Relaxed structures from a DFT study of the aqueous cleavage of the Si-O bond of Si(OH)3-OH by F⁻; 3 further explicit waters

They can include metastable forms and fragments. Learned potentials proposed many of the starting structures.

The reactants' complex (1 F, 10 H, 7 O and 1 Si atoms, charge -1, singlet), relaxed in B3LYP-D4 in a continuum of water:
19
pbc="F F F"
O -2.19 -2.687 0.264
Si -1.19 -1.391 0.123
O 0.004 -1.921 -0.855
O -0.636 -0.999 1.611
O -2.032 -0.153 -0.536
F 1.523 1.819 -0.281
O 0.291 1.488 1.952
O 2.312 -0.581 -0.764
O -0.633 1.813 -1.686
H -3.008 -2.575 0.771
H 0.881 -1.447 -0.815
H -0.295 -0.074 1.766
H -1.524 0.583 -0.981
H 0.934 1.549 2.673
H 0.813 1.655 1.112
H 2.862 -0.863 -0.018
H 2.048 0.365 -0.557
H 0.233 1.839 -1.182
H -0.393 1.581 -2.596

The products' complex (1 F, 10 H, 7 O and 1 Si atoms, charge -1, singlet), relaxed in B3LYP-D4 in a continuum of water:
19
pbc="F F F"
O 1.555 1.741 0.25
Si 0.96 0.458 -0.582
O -0.464 -0.067 -0.14
O 2.182 -0.637 -0.561
O -2.211 1.522 0.967
F 0.881 0.969 -2.144
O -1.13 -2.571 -0.435
O -0.345 3.493 1.129
O 1.428 -3.206 -1.084
H 0.902 2.41 0.578
H -2.448 1.136 1.823
H 1.952 -1.581 -0.754
H -1.553 0.873 0.553
H -1.74 -2.624 -1.186
H -0.912 -1.588 -0.335
H -1.096 2.844 1.159
H -0.199 3.757 2.05
H 0.467 -3.096 -0.857
H 1.773 -3.833 -0.43

An intermediate (1 F, 10 H, 7 O and 1 Si atoms, charge -1, singlet), relaxed in B3LYP-D4 in a continuum of water:
19
pbc="F F F"
O 2.207 0.104 1.976
Si 1.395 -0.174 0.527
O 1.39 1.056 -0.634
O 0.674 -1.661 0.183
O -0.113 0.367 1.21
F 2.897 -0.787 -0.176
O -1.938 -2.249 -0.551
O -0.896 1.956 -1.931
O -2.453 0.481 -0.081
H 3.153 -0.093 1.922
H 2.159 1.026 -1.222
H 1.278 -2.27 -0.266
H -1.604 0.446 0.446
H -1.003 -2.09 -0.286
H -0.032 1.211 1.675
H -0.064 1.664 -1.492
H -2.338 -1.362 -0.437
H -1.59 1.531 -1.385
H -3.12 0.844 0.52
